Relaxed structures from a DFT study of Ge on Ti's site in TiSi2 (Fddd)

They can include metastable forms and reference structures, such as a clean host or a free molecule. Learned potentials proposed many of the starting structures, and made any amorphous part.

A periodic cell (GeSi64Ti31), relaxed in PBEsol:
96
Lattice="0 8.1787 -8.4994 0 -8.1787 -8.4994 -9.5211 8.1787 0" pbc="T T T"
Si -1.191 -0.692 -14.877
Ti -1.191 2.047 -14.876
Si -3.584 3.388 -14.879
Si -5.947 4.812 -14.878
Ti -8.338 6.144 -14.877
Si -8.319 8.884 -14.879
Si -2.389 1.342 -12.769
Si -4.766 2.758 -12.766
Ti -7.153 4.084 -12.751
Ti -2.392 4.085 -12.763
Si -4.766 5.423 -12.754
Si -7.136 6.851 -12.755
Ti -9.511 8.186 -12.764
Si -7.137 9.514 -12.766
Si -9.514 10.929 -12.768
Si -2.379 -1.326 -12.745
Si -9.516 5.421 -12.747
Si -1.196 0.721 -10.661
Ti -3.573 2.042 -10.652
Si -1.186 3.369 -10.658
Ti -8.331 10.228 -10.652
Si -1.2 -4.809 -10.592
Ti -1.191 -2.042 -10.625
Si -3.568 -0.704 -10.627
Si -5.952 0.697 -10.626
Ti -8.329 2.041 -10.599
Si -5.951 3.369 -10.626
Si -8.332 4.795 -10.616
Si -3.57 4.792 -10.636
Ti -5.952 6.135 -10.627
Ti -1.192 6.135 -10.627
Si -8.334 7.479 -10.635
Si -3.57 7.476 -10.618
Si -5.952 8.901 -10.627
Si -8.337 12.974 -10.626
Si -0.01 1.304 -8.577
Si -2.378 2.789 -8.573
Si -2.39 -5.429 -8.482
Ti -4.759 -4.082 -8.505
Si -2.379 -2.761 -8.509
Si -4.76 -1.336 -8.505
Ti -7.145 -0.004 -8.506
Ti -2.369 -0.003 -8.51
Si -9.514 1.342 -8.483
Si -4.764 1.345 -8.527
Si -7.137 2.759 -8.486
Ti -9.511 4.085 -8.49
Ti -4.747 4.08 -8.5
Ti -0.014 4.092 -8.507
Si -7.137 5.423 -8.499
Si -2.386 5.412 -8.506
Si -4.767 6.849 -8.499
Si -9.518 6.857 -8.504
Si -0.004 6.853 -8.509
Ti -7.159 8.193 -8.499
Ti -2.393 8.185 -8.49
Si -4.767 9.512 -8.487
Si -7.141 10.925 -8.527
Si -7.145 13.606 -8.505
Si -1.191 -3.391 -6.377
Ti -3.565 -2.05 -6.378
Si -1.193 -0.861 -6.379
Si -5.955 -0.717 -6.379
Si -3.663 0.628 -6.41
Ti -5.918 2.046 -6.377
Si -8.32 3.388 -6.373
Si -3.663 3.462 -6.35
Si -5.955 4.81 -6.376
Si -1.19 4.957 -6.377
Ti -8.339 6.13 -6.377
Ti -3.564 6.143 -6.377
Si -5.949 7.462 -6.376
Si -3.584 8.884 -6.374
Ti -5.985 10.226 -6.377
Si -8.236 11.644 -6.404
Ge -1.189 2.047 -6.336
Si -8.241 8.809 -6.348
Si -2.385 -1.326 -4.251
Ti -4.746 0.012 -4.255
Si -4.758 5.428 -4.25
Si -7.145 6.843 -4.25
Si -0.004 -2.76 -4.246
Ti -0.017 0.002 -4.248
Si -2.392 1.287 -4.165
Si -4.763 2.748 -4.227
Ti -7.144 4.097 -4.249
Ti -2.366 4.09 -4.248
Ti -4.76 8.175 -4.249
Si -7.14 9.525 -4.227
Si -9.506 10.989 -4.168
Si -1.184 0.722 -2.092
Ti -3.574 2.051 -2.099
Si -5.952 3.395 -2.127
Si -3.567 4.796 -2.129
Ti -5.952 6.135 -2.128
Si -8.337 7.474 -2.129
